Relaxed structures from a DFT study of CH3I adsorbed on Al/Ir-terminated IrAl(110)

They can include metastable forms and reference structures, such as a clean host or a free molecule. Learned potentials proposed many of the starting structures, and made any amorphous part.

A slab (Al32CH3IIr32), relaxed in rev-vdW-DF2 with the first 32 atoms held:
69
Lattice="10.4141 0 0 -3.4714 9.8185 0 0 0 25" pbc="T T F"
Ir 0.868 1.227 6
Al 3.471 1.227 6
Ir 6.075 1.227 6
Al 8.678 1.227 6
Al 0 3.682 6
Ir 2.603 3.682 6
Al 5.207 3.682 6
Ir 7.81 3.682 6
Ir -0.868 6.136 6
Al 1.736 6.136 6
Ir 4.339 6.136 6
Al 6.943 6.136 6
Al -1.736 8.591 6
Ir 0.868 8.591 6
Al 3.471 8.591 6
Ir 6.075 8.591 6
Al 0 0 8.126
Ir 2.603 0 8.126
Al 5.207 0 8.126
Ir 7.81 0 8.126
Ir -0.868 2.455 8.126
Al 1.736 2.455 8.126
Ir 4.339 2.455 8.126
Al 6.943 2.455 8.126
Al -1.736 4.909 8.126
Ir 0.868 4.909 8.126
Al 3.471 4.909 8.126
Ir 6.075 4.909 8.126
Ir -2.603 7.364 8.126
Al 0 7.364 8.126
Ir 2.603 7.364 8.126
Al 5.207 7.364 8.126
Ir 0.87 1.228 10.197
Ir 6.078 1.226 10.195
Ir 2.6 3.685 10.195
Ir 7.808 3.68 10.196
Ir 4.338 6.134 10.196
Ir -0.899 6.158 10.217
Ir 0.868 8.595 10.196
Ir 6.107 8.568 10.219
Al 3.478 1.238 10.268
Al 8.68 1.223 10.274
Al 0 3.685 10.276
Al 5.201 3.674 10.271
Al 1.732 6.136 10.273
Al 6.934 6.124 10.298
Al -1.727 8.604 10.299
Al 3.475 8.592 10.276
Ir 2.632 0.044 12.283
Ir 9.546 2.45 12.281
Ir 4.339 2.456 12.286
Ir 0.861 4.918 12.276
Ir 6.05 4.874 12.287
Ir 2.597 7.364 12.281
Ir 4.349 9.817 12.276
Ir 7.807 7.361 12.391
Al 0.008 0.031 12.469
Al 5.23 0.013 12.535
Al 6.938 2.434 12.544
Al 1.738 2.481 12.537
Al 3.452 4.9 12.543
Al 8.679 4.863 12.453
Al 0.026 7.382 12.452
Al 5.163 7.351 12.452
I 7.634 7.065 15.072
H -1.43 9.381 15.337
H -0.344 8.001 15.781
C -1.33 8.457 15.915
H -1.593 8.58 16.97

A slab (Al32CH3IIr32), relaxed in rev-vdW-DF2 with the first 32 atoms held:
69
Lattice="10.4141 0 0 -3.4714 9.8185 0 0 0 25" pbc="T T F"
Ir 0.868 1.227 6
Al 3.471 1.227 6
Ir 6.075 1.227 6
Al 8.678 1.227 6
Al 0 3.682 6
Ir 2.603 3.682 6
Al 5.207 3.682 6
Ir 7.81 3.682 6
Ir -0.868 6.136 6
Al 1.736 6.136 6
Ir 4.339 6.136 6
Al 6.943 6.136 6
Al -1.736 8.591 6
Ir 0.868 8.591 6
Al 3.471 8.591 6
Ir 6.075 8.591 6
Al 0 0 8.126
Ir 2.603 0 8.126
Al 5.207 0 8.126
Ir 7.81 0 8.126
Ir -0.868 2.455 8.126
Al 1.736 2.455 8.126
Ir 4.339 2.455 8.126
Al 6.943 2.455 8.126
Al -1.736 4.909 8.126
Ir 0.868 4.909 8.126
Al 3.471 4.909 8.126
Ir 6.075 4.909 8.126
Ir -2.603 7.364 8.126
Al 0 7.364 8.126
Ir 2.603 7.364 8.126
Al 5.207 7.364 8.126
Ir 0.868 1.231 10.196
Ir 6.107 1.204 10.219
Ir 2.607 3.68 10.195
Ir 7.812 3.683 10.197
Ir -0.871 6.14 10.196
Ir 4.336 6.134 10.196
Ir 0.866 8.588 10.196
Ir 6.044 8.613 10.217
Al 3.475 1.229 10.276
Al 8.687 1.24 10.299
Al 0.006 3.692 10.268
Al 5.208 3.677 10.274
Al 1.73 6.129 10.271
Al 6.943 6.14 10.276
Al -1.74 8.591 10.273
Al 3.463 8.579 10.298
Ir 2.597 0 12.281
Ir -0.839 2.499 12.283
Ir 4.348 2.453 12.275
Ir 0.867 4.91 12.286
Ir 6.075 4.904 12.281
Ir 2.578 7.328 12.287
Ir 7.804 7.372 12.276
Ir 4.335 9.816 12.391
Al 0.025 0.018 12.452
Al 1.759 2.467 12.535
Al 6.95 2.485 12.469
Al -1.734 4.936 12.537
Al 3.467 4.889 12.544
Al 5.208 7.318 12.453
Al -0.019 7.354 12.543
Al 1.691 9.806 12.452
I 4.156 9.516 15.072
H 8.997 2.002 15.343
H 10.071 0.612 15.78
C 9.09 1.075 15.918
H 8.829 1.197 16.974

A slab (Al32CH3IIr32), relaxed in rev-vdW-DF2 with the first 32 atoms held:
69
Lattice="10.4141 0 0 -3.4714 9.8185 0 0 0 25" pbc="T T F"
Ir 0.868 1.227 6
Al 3.471 1.227 6
Ir 6.075 1.227 6
Al 8.678 1.227 6
Al 0 3.682 6
Ir 2.603 3.682 6
Al 5.207 3.682 6
Ir 7.81 3.682 6
Ir -0.868 6.136 6
Al 1.736 6.136 6
Ir 4.339 6.136 6
Al 6.943 6.136 6
Al -1.736 8.591 6
Ir 0.868 8.591 6
Al 3.471 8.591 6
Ir 6.075 8.591 6
Al 0 0 8.126
Ir 2.603 0 8.126
Al 5.207 0 8.126
Ir 7.81 0 8.126
Ir -0.868 2.455 8.126
Al 1.736 2.455 8.126
Ir 4.339 2.455 8.126
Al 6.943 2.455 8.126
Al -1.736 4.909 8.126
Ir 0.868 4.909 8.126
Al 3.471 4.909 8.126
Ir 6.075 4.909 8.126
Ir -2.603 7.364 8.126
Al 0 7.364 8.126
Ir 2.603 7.364 8.126
Al 5.207 7.364 8.126
Ir 0.869 1.23 10.196
Ir 6.106 1.206 10.217
Ir 2.607 3.679 10.195
Ir 7.813 3.684 10.196
Ir -0.871 6.138 10.195
Ir 4.338 6.136 10.197
Ir 0.868 8.588 10.196
Ir 6.043 8.614 10.219
Al 3.476 1.228 10.273
Al 8.687 1.24 10.298
Al 0.006 3.69 10.271
Al 5.207 3.679 10.276
Al 1.729 6.126 10.268
Al 6.941 6.141 10.273
Al -1.739 8.59 10.276
Al 3.463 8.578 10.299
Ir 2.61 0 12.281
Ir 4.346 2.446 12.276
Ir -0.843 2.49 12.287
Ir 0.868 4.908 12.286
Ir 6.075 4.914 12.281
Ir 2.575 7.32 12.283
Ir 7.801 7.365 12.275
Ir 7.814 0.003 12.391
Al 0.044 0.013 12.452
Al 1.754 2.464 12.543
Al 6.942 2.501 12.452
Al -1.731 4.929 12.544
Al 3.469 4.883 12.537
Al 5.199 7.334 12.468
Al -0.023 7.351 12.535
Al 1.71 9.801 12.453
I 7.993 0.302 15.071
H 3.183 7.796 15.341
H 2.093 9.172 15.787
C 3.081 8.721 15.919
H 3.348 8.6 16.973

A slab (Al32CH3IIr32), relaxed in rev-vdW-DF2 with the first 32 atoms held:
69
Lattice="10.4141 0 0 -3.4714 9.8185 0 0 0 25" pbc="T T F"
Ir 0.868 1.227 6
Al 3.471 1.227 6
Ir 6.075 1.227 6
Al 8.678 1.227 6
Al 0 3.682 6
Ir 2.603 3.682 6
Al 5.207 3.682 6
Ir 7.81 3.682 6
Ir -0.868 6.136 6
Al 1.736 6.136 6
Ir 4.339 6.136 6
Al 6.943 6.136 6
Al -1.736 8.591 6
Ir 0.868 8.591 6
Al 3.471 8.591 6
Ir 6.075 8.591 6
Al 0 0 8.126
Ir 2.603 0 8.126
Al 5.207 0 8.126
Ir 7.81 0 8.126
Ir -0.868 2.455 8.126
Al 1.736 2.455 8.126
Ir 4.339 2.455 8.126
Al 6.943 2.455 8.126
Al -1.736 4.909 8.126
Ir 0.868 4.909 8.126
Al 3.471 4.909 8.126
Ir 6.075 4.909 8.126
Ir -2.603 7.364 8.126
Al 0 7.364 8.126
Ir 2.603 7.364 8.126
Al 5.207 7.364 8.126
Ir 0.869 1.231 10.196
Ir 6.107 1.205 10.219
Ir 2.606 3.679 10.195
Ir 7.812 3.684 10.197
Ir -0.872 6.139 10.196
Ir 4.336 6.135 10.196
Ir 0.867 8.589 10.197
Ir 6.044 8.614 10.217
Al 3.476 1.228 10.273
Al 8.687 1.24 10.298
Al 0.005 3.69 10.271
Al 5.207 3.679 10.276
Al 1.728 6.127 10.268
Al 6.942 6.141 10.273
Al -1.738 8.59 10.276
Al 3.462 8.579 10.3
Ir 2.608 0.002 12.281
Ir 4.343 2.446 12.276
Ir -0.843 2.49 12.288
Ir 0.867 4.91 12.286
Ir 6.073 4.916 12.281
Ir 2.571 7.322 12.283
Ir 7.8 7.367 12.276
Ir 7.811 0.005 12.391
Al 0.044 0.015 12.452
Al 1.753 2.466 12.544
Al 6.939 2.501 12.452
Al -1.733 4.93 12.543
Al 3.467 4.883 12.535
Al 5.199 7.335 12.452
Al -0.025 7.353 12.537
Al 1.71 9.801 12.469
I 8.043 0.272 15.07
H 2.834 8.051 15.363
H 4.505 7.476 15.758
C 3.755 8.256 15.919
H 3.579 8.456 16.98

A slab (Al32CH3IIr32), relaxed in rev-vdW-DF2 with the first 32 atoms held:
69
Lattice="10.4141 0 0 -3.4714 9.8185 0 0 0 25" pbc="T T F"
Ir 0.868 1.227 6
Al 3.471 1.227 6
Ir 6.075 1.227 6
Al 8.678 1.227 6
Al 0 3.682 6
Ir 2.603 3.682 6
Al 5.207 3.682 6
Ir 7.81 3.682 6
Ir -0.868 6.136 6
Al 1.736 6.136 6
Ir 4.339 6.136 6
Al 6.943 6.136 6
Al -1.736 8.591 6
Ir 0.868 8.591 6
Al 3.471 8.591 6
Ir 6.075 8.591 6
Al 0 0 8.126
Ir 2.603 0 8.126
Al 5.207 0 8.126
Ir 7.81 0 8.126
Ir -0.868 2.455 8.126
Al 1.736 2.455 8.126
Ir 4.339 2.455 8.126
Al 6.943 2.455 8.126
Al -1.736 4.909 8.126
Ir 0.868 4.909 8.126
Al 3.471 4.909 8.126
Ir 6.075 4.909 8.126
Ir -2.603 7.364 8.126
Al 0 7.364 8.126
Ir 2.603 7.364 8.126
Al 5.207 7.364 8.126
Ir 0.866 1.224 10.196
Ir 6.044 1.249 10.217
Ir 2.636 3.659 10.219
Ir 7.811 3.685 10.196
Ir -0.865 6.135 10.195
Ir 4.341 6.138 10.197
Ir 0.865 8.589 10.196
Ir 6.072 8.594 10.195
Al 3.463 1.215 10.298
Al 8.674 1.227 10.273
Al 0.003 3.683 10.276
Al 5.215 3.695 10.299
Al 1.737 6.132 10.273
Al 6.949 6.147 10.268
Al -1.742 8.583 10.271
Al 3.471 8.594 10.276
Ir 7.804 0.009 12.276
Ir 9.54 2.454 12.281
Ir 0.877 4.908 12.276
Ir 6.104 4.953 12.283
Ir -2.604 7.365 12.286
Ir 2.604 7.359 12.281
Ir -0.893 9.783 12.288
Ir 4.336 2.452 12.391
Al 1.691 2.442 12.452
Al 6.968 2.473 12.453
Al -1.712 4.922 12.535
Al 3.479 4.94 12.468
Al -0.005 7.344 12.544
Al 5.209 7.39 12.537
Al 1.737 9.772 12.453
Al 6.924 9.809 12.543
I 4.158 2.153 15.071
H 5.496 4.477 15.34
H 6.586 3.102 15.789
C 5.598 3.553 15.919
H 5.33 3.675 16.973
